Relaxed surfaces of Au3F8 (P21/c)

Miller indices refer to the conventional cell with roughly a = 5.2 Å, b = 10.7 Å, c = 7.7 Å, beta = 132.2°. A slab's termination, or an adsorbate's site, needn't be the most stable one. Unless it was free, the lattice is the bulk crystal's, which may come from another functional.

A (100) slab (18 Au and 48 F atoms, net moment 6 μB), relaxed in r2SCAN+D4:
66
Lattice="7.7149 0 0 0 10.6681 0 0 0 25.113" pbc="T T F"
F 3.483 7.821 7.151
F 7.34 8.181 7.151
F 0.518 5.561 7.379
F 4.376 10.441 7.379
F 1.782 1.022 7.968
F 5.639 4.312 7.968
F 6.605 1.716 8.239
F 2.748 3.618 8.239
Au 0.905 7.23 8.197
Au 4.763 8.772 8.197
Au 3.946 5.337 8.694
Au 0.088 10.665 8.694
F 5.236 7.021 8.988
F 1.378 8.981 8.988
Au 3.128 1.894 9.12
Au 6.985 3.44 9.12
F 2.209 6.313 9.377
F 6.066 9.69 9.377
F 3.468 0.232 10
F 7.325 5.102 10
F 0.572 2.516 10.176
F 4.429 2.819 10.176
F 7.612 7.8 11.023
F 3.754 8.202 11.023
F 4.579 5.567 11.26
F 0.722 10.435 11.26
F 5.953 1.002 11.878
F 2.095 4.332 11.878
Au 5.038 7.241 12.067
Au 1.181 8.762 12.067
F 2.897 1.69 12.276
F 6.754 3.644 12.276
Au 4.222 0 12.556
Au 0.365 5.334 12.556
F 1.69 7.024 12.837
F 5.548 8.978 12.837
Au 7.264 1.906 13.046
Au 3.407 3.428 13.046
F 6.349 6.336 13.235
F 2.492 9.666 13.235
F 0.008 0.233 13.853
F 3.865 5.101 13.853
F 4.69 2.466 14.09
F 0.833 2.868 14.09
F 4.015 7.85 14.937
F 0.158 8.153 14.937
F 1.12 5.566 15.113
F 4.977 10.436 15.113
F 2.378 0.979 15.736
F 6.236 4.356 15.736
Au 1.46 7.228 15.993
Au 5.317 8.774 15.993
F 7.067 1.687 16.125
F 3.209 3.647 16.125
Au 0.642 0.003 16.419
Au 4.499 5.331 16.419
Au 3.682 1.896 16.916
Au 7.54 3.438 16.916
F 5.697 7.05 16.874
F 1.839 8.952 16.874
F 2.806 6.356 17.145
F 6.663 9.646 17.145
F 4.069 0.227 17.734
F 0.212 5.107 17.734
F 1.105 2.487 17.962
F 4.962 2.847 17.962
